Relaxed structures from a DFT study of interstitial B in In3AlAs4 (P-43m)

They can include metastable forms and reference structures, such as a clean host or a free molecule. Learned potentials proposed many of the starting structures, and made any amorphous part.

A periodic cell (Al6As24BIn18, charge +2, atomic moments summing to 0.6 μB), relaxed in DD-RSH-CAM:
49
Lattice="-5.9727 -5.9727 5.9727 -5.9727 5.9727 5.9727 -5.9727 0 -11.9455" pbc="T T T"
As -7.486 1.427 -7.385
As -10.519 4.561 -7.333
In -9.083 -3.047 -5.905
Al -6.18 0.038 -5.861
In -9.005 2.973 -5.927
As -4.533 1.382 -4.613
As -7.588 -1.419 -4.487
As -10.607 1.438 -4.545
As -10.584 -4.629 -4.419
In -12.015 -2.995 -2.954
In -3.029 -0.024 -3.005
In -12.146 2.885 -3.025
In -6.15 -2.905 -2.926
In -9.149 0.006 -2.945
As -7.173 1.223 -1.645
As -4.504 -1.515 -1.459
As -10.621 -1.44 -1.358
As -13.544 1.401 -1.422
As -10.784 4.394 -1.254
In -8.971 -2.979 -0.021
Al -5.858 -0.08 -0.011
Al -12.154 -0.04 -0.045
Al -0.041 -0.001 0.029
In -8.029 2.942 -0.021
B -10.297 2.988 0.016
As -10.734 1.564 1.294
As -7.401 -1.412 1.372
As -1.481 -1.399 1.446
As -4.522 1.444 1.388
As -13.437 -1.463 1.498
As -7.147 4.702 1.553
In -11.822 -2.956 2.896
In -8.927 0.106 2.858
In -6.018 -2.98 2.981
In -3.062 -0.019 3.015
In -15.005 -0.122 3.11
In -5.864 2.951 3.062
As -10.46 -1.349 4.447
As -7.42 -4.577 4.513
As -7.394 1.421 4.515
As -4.6 -1.463 4.57
As -13.419 1.377 4.559
In -8.938 -2.969 5.909
Al -11.828 0.082 5.922
Al -6.022 -0.036 5.972
In -8.907 2.962 5.967
As -7.44 -1.443 7.407
As -10.5 1.488 7.399
In -9.046 -0.044 8.925

A periodic cell (Al6As24BIn18, charge +1), relaxed in DD-RSH-CAM:
49
Lattice="-5.9727 -5.9727 5.9727 -5.9727 5.9727 5.9727 -5.9727 0 -11.9455" pbc="T T T"
As -7.408 1.417 -7.396
In -8.758 -2.779 -6.108
Al -5.901 0.093 -5.956
In -8.97 2.979 -5.959
Al -11.929 0.027 -5.946
B -10.877 -4.889 -4.892
As -7.295 -1.317 -4.524
As -10.501 1.432 -4.52
As -9.804 -3.828 -3.827
In -5.949 -2.951 -2.956
In -14.932 -0.001 -2.961
In -8.937 0.028 -2.969
In -3.007 -0.013 -3.019
In -11.938 2.995 -3.002
In -12.083 -2.774 -2.783
As -4.533 -1.407 -1.406
As -13.342 1.422 -1.42
As -7.381 1.446 -1.418
As -10.536 4.545 -1.405
As -10.485 -1.321 -1.326
In -8.911 -2.944 0.027
Al -5.958 0.019 0.007
In -8.946 2.984 0.012
Al -11.906 0.087 0.086
As -10.476 -4.478 1.431
As -13.346 -1.427 1.408
As -4.543 1.436 1.426
As -7.393 4.542 1.432
As -7.366 -1.393 1.452
As -10.481 1.472 1.499
In -11.925 -2.97 3.005
In -5.976 -2.991 2.995
In -8.938 -0.003 3.021
In -2.998 0.006 2.959
In -5.982 2.965 2.974
In -14.724 -0.145 3.191
As -7.442 -4.552 4.498
As -4.562 -1.404 4.545
As -4.54 4.498 4.518
As -10.503 -1.419 4.571
As -7.385 1.429 4.566
As -13.273 1.454 4.641
Al -6.108 5.843 5.845
In -8.958 -3.008 5.969
Al -11.889 -0.004 6.042
In -8.987 2.95 5.971
As -7.41 -1.409 7.386
As -7.449 4.5 7.402
As -10.5 1.426 7.453

A periodic cell (Al6As24BIn18, atomic moments summing to 0.5 μB), relaxed in DD-RSH-CAM:
49
Lattice="-5.9727 -5.9727 5.9727 -5.9727 5.9727 5.9727 -5.9727 0 -11.9455" pbc="T T T"
As -7.422 1.417 -7.39
As -10.555 4.57 -7.345
In -8.765 -2.814 -6.075
Al -5.882 0.107 -5.981
In -8.972 2.993 -5.971
Al -11.953 0.037 -5.943
B -11.14 -4.595 -4.674
As -7.271 -1.3 -4.555
As -10.494 1.431 -4.53
As -9.577 -3.904 -3.812
In -12.075 -2.994 -3.045
In -5.971 -2.966 -2.97
In -8.955 -0.027 -2.979
In -3.001 -0.026 -3.021
In -11.924 3.004 -3.01
In -5.935 2.958 -2.977
In -14.941 0.007 -2.904
As -10.574 -1.42 -1.452
As -4.544 -1.412 -1.411
As -13.318 1.435 -1.422
As -7.399 1.425 -1.427
As -10.499 4.555 -1.424
In -8.936 -2.921 -0.048
Al -11.883 0.04 0.028
Al -5.957 0.031 0.016
Al -0.125 0.033 0.012
In -8.947 2.978 0.012
As -10.437 -4.483 1.408
As -13.296 -1.471 1.389
As -1.478 -1.457 1.439
As -7.387 -1.395 1.428
As -4.53 1.444 1.45
As -7.38 4.53 1.436
As -10.495 1.451 1.475
In -6.003 -2.988 2.99
In -8.948 -0.006 3.012
In -3.01 -0.024 3.001
In -5.951 2.998 3.011
In -14.634 -0.175 3.178
As -7.464 -4.549 4.496
As -10.518 -1.424 4.564
As -4.587 -1.43 4.574
As -7.391 1.439 4.551
As -13.237 1.44 4.682
In -8.954 -2.986 5.969
In -8.981 2.963 5.974
Al -11.863 -0.002 6.074
As -7.454 -1.358 7.391
As -10.482 1.435 7.48

A periodic cell (Al6As24BIn18, charge -1), relaxed in DD-RSH-CAM:
49
Lattice="-5.9727 -5.9727 5.9727 -5.9727 5.9727 5.9727 -5.9727 0 -11.9455" pbc="T T T"
As -7.265 1.175 -7.651
In -8.712 2.898 -6.165
Al -5.948 -0.069 -5.989
In -9.152 -3.068 -5.769
As -10.419 1.537 -4.625
As -7.468 -1.411 -4.545
As -4.61 1.447 -4.53
As -10.742 -4.793 -4.414
B -12.428 -4.098 -3.447
In -11.984 -1.969 -3.059
In -6.027 -2.916 -2.954
In -3.036 0.008 -2.98
In -8.856 0.181 -2.996
In -11.961 2.999 -3.008
As -16.358 -1.532 -1.527
As -4.559 -1.427 -1.403
As -13.453 1.524 -1.354
As -7.282 1.523 -1.416
As -10.483 4.451 -1.39
As -10.377 -1.104 -1.27
In -8.998 -3.009 -0.008
Al -5.96 0.002 0.016
Al -11.971 0.161 0.098
In -8.91 2.94 0.06
As -13.315 -1.444 1.399
As -7.504 -1.361 1.421
As -4.492 1.375 1.423
As -7.407 4.641 1.372
As -10.522 1.501 1.534
In -5.917 3.06 2.813
In -6.112 -2.929 2.985
In -14.935 -0.1 2.991
In -11.793 -2.806 3.088
In -3.151 -0.211 3.052
In -9.065 -0.035 3.112
As -7.374 1.557 4.373
As -7.335 -4.655 4.518
As -13.416 1.432 4.505
As -4.698 -1.512 4.679
As -10.306 -1.557 4.82
Al -5.913 5.773 5.846
Al -11.899 -0.001 5.864
Al -5.97 0.23 5.872
In -8.947 2.94 5.942
In -8.056 -3.616 6.839
As -7.654 -0.954 7.123
As -10.645 1.542 7.369
As -7.438 4.514 7.376
In -9.088 0.207 8.973

A periodic cell (Al6As24BIn18, charge -3), relaxed in DD-RSH-CAM:
49
Lattice="-5.9727 -5.9727 5.9727 -5.9727 5.9727 5.9727 -5.9727 0 -11.9455" pbc="T T T"
As -7.447 1.368 -7.408
As -10.524 4.556 -7.322
In -9.115 -3.286 -6.024
Al -5.916 -0.049 -6.031
In -8.975 2.897 -5.953
Al -11.695 -5.769 -5.743
As -7.374 -1.536 -4.766
B -10.274 -4.703 -4.684
As -10.576 1.366 -4.557
As -4.499 1.372 -4.603
As -10.101 -3.278 -3.23
In -9.198 -0.461 -3.216
In -2.901 -0.032 -3.052
In -5.93 2.849 -2.957
In -11.913 3.012 -2.994
In -6.049 -2.872 -2.919
In -12.305 -2.441 -2.448
As -7.491 1.24 -1.592
As -13.342 1.429 -1.517
As -10.414 4.561 -1.504
As -4.519 -1.356 -1.412
As -10.55 -1.025 -1.026
In -9.148 -3.19 -0.431
In -8.92 2.893 -0.116
Al -6.031 0.024 -0.014
Al -12.09 0.222 0.224
As -7.507 -1.537 1.224
As -13.277 -1.583 1.421
As -4.553 1.401 1.442
As -7.343 4.467 1.357
As -10.53 1.595 1.539
In -15.002 -0.061 2.635
In -8.973 -0.073 2.847
In -6.072 -2.922 2.927
In -2.993 -0.091 2.961
In -5.939 2.993 3.025
As -13.306 1.243 4.413
As -7.295 -4.62 4.534
As -10.441 -1.513 4.517
As -4.571 -1.477 4.545
As -7.449 1.384 4.477
In -8.903 -3.104 5.948
Al -11.876 -0.048 5.91
Al -6.014 -0.014 5.935
In -8.954 2.978 5.954
As -7.347 4.552 7.343
As -7.495 -1.397 7.377
As -10.563 1.449 7.388
In -9.031 0.01 8.958

A periodic cell (Al6As24BIn18, charge -2, atomic moments summing to 0.3 μB), relaxed in DD-RSH-CAM:
49
Lattice="-5.9727 -5.9727 5.9727 -5.9727 5.9727 5.9727 -5.9727 0 -11.9455" pbc="T T T"
As -7.26 1.139 -7.66
In -8.637 2.96 -6.26
Al -5.949 -0.086 -5.989
In -9.219 -3.037 -5.697
As -10.381 1.586 -4.657
As -7.468 -1.411 -4.535
As -4.604 1.449 -4.54
As -10.759 -4.828 -4.408
B -12.404 -4.077 -3.419
In -12.018 -1.915 -3.067
In -6.026 -2.919 -2.955
In -3.03 0.015 -2.979
In -8.882 0.186 -3.014
In -11.953 2.991 -3.011
As -4.561 -1.425 -1.406
As -7.276 1.524 -1.429
As -10.472 4.444 -1.383
As -10.369 -1.083 -1.279
As -13.468 1.566 -1.325
In -9.004 -2.993 -0.023
Al -5.959 0.015 0.014
Al -11.977 0.155 0.063
In -8.905 2.926 0.063
As -13.297 -1.444 1.39
As -7.51 -1.349 1.417
As -4.484 1.357 1.437
As -7.41 4.642 1.367
As -10.529 1.497 1.533
In -5.93 3.046 2.805
In -6.123 -2.933 2.972
In -14.931 -0.118 2.984
In -11.781 -2.801 3.087
In -3.149 -0.255 3.066
In -9.056 -0.009 3.119
As -7.348 1.542 4.396
As -7.343 -4.649 4.53
As -13.42 1.429 4.507
As -4.718 -1.531 4.685
As -10.305 -1.539 4.82
Al -5.933 5.748 5.85
Al -11.896 0.015 5.875
Al -5.942 0.2 5.928
In -8.965 2.916 5.93
In -8.037 -3.623 6.875
As -7.719 -0.947 7.061
As -10.633 1.525 7.397
As -7.458 4.488 7.366
In -9.034 0.178 9.003
As -10.41 -1.533 10.406
